Relaxed structures from a DFT study of Ti on Ga's site in GaN (P63mc)

They can include metastable forms and reference structures, such as a clean host or a free molecule. Learned potentials proposed many of the starting structures, and made any amorphous part.

A periodic cell (Ga149N150Ti, net moment 1 μB), relaxed in HSEsol:
300
Lattice="15.8109 0 0 -7.9054 13.6926 0 0 0 15.4283" pbc="T T T"
Ga 3.197 1.824 0.006
Ga 6.333 1.827 0.002
Ga 9.478 1.828 0.001
Ga 12.62 1.827 0.002
Ga -1.597 4.588 0.003
Ga 4.742 4.566 0
Ga 7.902 4.567 0
Ga 11.061 4.568 0
Ga -3.169 7.308 0.001
Ga 3.163 7.306 0
Ga 6.323 7.303 -0.001
Ga 9.482 7.304 0
Ga -4.74 10.032 0.002
Ga -1.581 10.04 -0.001
Ga 1.58 10.041 -0.001
Ga 4.74 10.038 0
Ga 7.903 10.041 0
Ga -6.306 12.75 0.006
Ga -3.157 12.776 0.001
Ga 0.001 12.779 -0.001
N 3.172 1.825 1.944
N 6.328 1.826 1.941
N 9.487 1.827 1.94
N 12.649 1.825 1.942
N -1.581 4.564 1.942
N 1.583 4.566 1.936
N 4.743 4.564 1.939
N 7.905 4.565 1.939
N 11.067 4.565 1.939
N -3.163 7.302 1.94
N -0.001 7.302 1.938
N 3.162 7.303 1.939
N 6.323 7.303 1.939
N 9.485 7.303 1.939
N -4.742 10.037 1.941
N -1.581 10.04 1.939
N 1.581 10.041 1.938
N 4.742 10.041 1.939
N 7.905 10.041 1.939
N -6.319 12.771 1.944
N -3.16 12.778 1.94
N 0.001 12.78 1.939
N 3.162 12.78 1.938
N 6.324 12.777 1.936
N 0.012 1.819 1.96
Ga 1.591 0.907 2.58
Ga 4.75 0.911 2.575
Ga 7.908 0.912 2.573
Ga 11.068 0.913 2.573
Ga 14.237 0.911 2.57
Ga 0.005 3.646 2.57
Ga 3.162 3.651 2.572
Ga 6.324 3.652 2.572
Ga 9.486 3.652 2.571
Ga 12.649 3.651 2.572
Ga -1.581 6.389 2.573
Ga 1.581 6.39 2.571
Ga 4.743 6.39 2.571
Ga 7.904 6.39 2.571
Ga 11.066 6.39 2.571
Ga -3.161 9.126 2.573
Ga 0 9.128 2.57
Ga 3.162 9.129 2.571
Ga 6.324 9.128 2.571
Ga 9.486 9.128 2.572
Ga -4.738 11.862 2.576
Ga -1.579 11.865 2.571
Ga 1.582 11.867 2.57
Ga 4.743 11.867 2.571
Ga 7.905 11.866 2.572
N 1.586 0.91 4.517
N 4.745 0.912 4.514
N 7.906 0.912 4.512
N 11.067 0.913 4.512
N 14.227 0.911 4.514
N 0 3.654 4.514
N 3.161 3.651 4.511
N 6.324 3.651 4.511
N 9.485 3.652 4.51
N 12.648 3.651 4.512
N -1.582 6.39 4.512
N 1.581 6.39 4.51
N 4.743 6.39 4.51
N 7.904 6.39 4.51
N 11.067 6.39 4.51
N -3.162 9.128 4.512
N 0 9.128 4.51
N 3.162 9.128 4.51
N 6.324 9.128 4.51
N 9.486 9.129 4.511
N -4.742 11.865 4.514
N -1.58 11.866 4.511
N 1.581 11.867 4.51
N 4.743 11.867 4.51
N 7.905 11.867 4.511
Ga 0 1.825 5.138
Ga 3.164 1.825 5.146
Ga 6.325 1.826 5.144
Ga 9.486 1.826 5.142
Ga 12.649 1.825 5.143
Ga -1.581 4.564 5.143
Ga 1.58 4.564 5.144
Ga 4.743 4.564 5.142
Ga 7.905 4.565 5.142
Ga 11.067 4.564 5.141
Ga -3.163 7.302 5.142
Ga 0 7.303 5.142
Ga 3.162 7.303 5.141
Ga 6.324 7.303 5.142
Ga 9.486 7.303 5.142
Ga -4.743 10.04 5.144
Ga -1.581 10.041 5.143
Ga 1.581 10.041 5.142
Ga 4.743 10.041 5.141
Ga 7.905 10.041 5.142
Ga -6.323 12.778 5.145
Ga -3.161 12.779 5.144
Ga 0 12.779 5.143
Ga 3.162 12.78 5.142
Ga 6.324 12.78 5.144
N 0 1.825 7.081
N 3.162 1.825 7.085
N 6.324 1.826 7.083
N 9.486 1.826 7.081
N 12.648 1.825 7.083
N -1.581 4.564 7.083
N 1.58 4.564 7.084
N 4.743 4.565 7.081
N 7.904 4.565 7.082
N 11.066 4.565 7.08
N -3.163 7.303 7.081
N 0 7.303 7.08
N 3.162 7.303 7.081
N 6.323 7.303 7.081
N 9.485 7.303 7.082
N -4.744 10.041 7.083
N -1.581 10.041 7.082
N 1.58 10.041 7.081
N 4.743 10.041 7.081
N 7.905 10.041 7.081
N -6.324 12.78 7.085
N -3.162 12.779 7.083
N 0 12.78 7.082
N 3.161 12.779 7.08
N 6.324 12.78 7.084
Ga 1.579 0.913 7.716
Ga 4.744 0.912 7.714
Ga 7.905 0.913 7.713
Ga 11.066 0.913 7.712
Ga 14.231 0.914 7.715
Ga -0.001 3.649 7.715
Ga 3.163 3.652 7.713
Ga 6.324 3.652 7.714
Ga 9.485 3.652 7.713
Ga 12.647 3.652 7.711
Ga -1.582 6.391 7.712
Ga 1.58 6.391 7.712
Ga 4.743 6.39 7.713
Ga 7.904 6.39 7.713
Ga 11.066 6.39 7.713
Ga -3.163 9.128 7.713
Ga 0 9.128 7.713
Ga 3.162 9.129 7.712
Ga 6.324 9.129 7.713
Ga 9.486 9.128 7.714
Ga -4.743 11.866 7.714
Ga -1.581 11.867 7.714
Ga 1.581 11.867 7.713
Ga 4.742 11.867 7.712
Ga 7.905 11.866 7.713
N 11.065 0.912 9.65
N 12.645 3.653 9.648
N 1.579 0.914 9.659
N 4.743 0.912 9.653
N 7.904 0.913 9.652
N 14.23 0.915 9.658
N -0.001 3.65 9.658
N 3.163 3.651 9.652
N 6.323 3.652 9.653
N 9.485 3.652 9.652
N -1.582 6.392 9.65
N 1.58 6.392 9.651
N 4.742 6.39 9.652
N 7.904 6.39 9.653
N 11.066 6.391 9.652
N -3.163 9.129 9.652
N -0.001 9.129 9.653
N 3.161 9.129 9.652
N 6.323 9.129 9.652
N 9.485 9.129 9.653
N -4.743 11.867 9.653
N -1.581 11.867 9.653
N 1.58 11.867 9.653
N 4.741 11.866 9.651
N 7.906 11.866 9.652
Ga 0 1.826 10.297
Ga 3.164 1.827 10.283
Ga 6.324 1.826 10.284
Ga 9.485 1.827 10.283
Ga 12.643 1.829 10.278
Ga -1.587 4.567 10.278
Ga 1.583 4.566 10.279
Ga 4.743 4.565 10.285
Ga 7.904 4.565 10.285
Ga 11.065 4.565 10.284
Ga -3.164 7.304 10.283
Ga -0.001 7.303 10.284
Ga 3.161 7.304 10.283
Ga 6.323 7.303 10.284
Ga 9.485 7.303 10.285
Ga -4.744 10.041 10.284
Ga -1.582 10.041 10.285
Ga 1.58 10.041 10.284
Ga 4.742 10.041 10.283
Ga 7.904 10.041 10.285
Ga -6.325 12.777 10.283
Ga -3.162 12.779 10.286
Ga -0.001 12.78 10.285
Ga 3.161 12.78 10.284
Ga 6.323 12.777 10.279
N 3.167 1.827 12.223
N 6.325 1.827 12.223
N 9.482 1.828 12.222
N 12.637 1.831 12.214
N -1.592 4.571 12.214
N 1.587 4.57 12.216
N 4.742 4.565 12.225
N 7.903 4.566 12.224
N 11.063 4.566 12.224
N -3.166 7.305 12.222
N -0.002 7.303 12.223
N 3.162 7.304 12.222
N 6.323 7.303 12.224
N 9.484 7.304 12.224
N -4.744 10.04 12.223
N -1.582 10.041 12.224
N 1.58 10.042 12.224
N 4.742 10.04 12.222
N 7.904 10.041 12.225
N -6.323 12.774 12.222
N -3.162 12.779 12.225
N -0.001 12.78 12.224
N 3.161 12.781 12.223
N 6.322 12.772 12.216
N 0 1.825 12.252
Ga 14.205 0.903 12.84
Ga -0.004 3.678 12.84
Ga 1.599 0.902 12.852
Ga 4.748 0.912 12.857
Ga 7.905 0.913 12.856
Ga 11.061 0.914 12.855
Ga 3.161 3.652 12.856
Ga 6.323 3.652 12.857
Ga 9.483 3.653 12.856
Ga 12.644 3.654 12.856
Ga -1.586 6.394 12.855
Ga 1.581 6.394 12.854
Ga 4.742 6.391 12.856
Ga 7.903 6.391 12.856
Ga 11.065 6.391 12.856
Ga -3.163 9.129 12.856
Ga -0.001 9.129 12.856
Ga 3.161 9.129 12.855
Ga 6.323 9.129 12.856
Ga 9.485 9.129 12.857
Ga -4.741 11.863 12.857
Ga -1.58 11.866 12.857
Ga 1.58 11.867 12.856
Ga 4.74 11.865 12.854
Ga 7.904 11.867 12.856
N 1.655 0.87 14.795
N 4.764 0.909 14.796
N 7.906 0.911 14.795
N 11.048 0.913 14.793
N 14.163 0.896 14.769
N -0.02 3.718 14.769
N 3.158 3.651 14.796
N 6.322 3.652 14.796
N 9.481 3.653 14.796
N 12.641 3.656 14.796
N -1.591 6.407 14.794
N 1.584 6.4 14.793
N 4.742 6.391 14.795
N 7.903 6.391 14.795
N 11.063 6.393 14.796
N -3.161 9.129 14.795
N 0 9.13 14.795
N 3.161 9.129 14.794
N 6.322 9.129 14.795
N 9.485 9.129 14.796
N -4.73 11.85 14.796
N -1.578 11.865 14.796
N 1.58 11.866 14.795
N 4.735 11.859 14.793
N 7.904 11.87 14.796
Ti 0.019 1.815 15.361
Ga 1.579 4.579 15.425
Ga -0.003 7.305 15.426
Ga 3.159 12.78 15.426
Ga 6.311 12.774 15.425
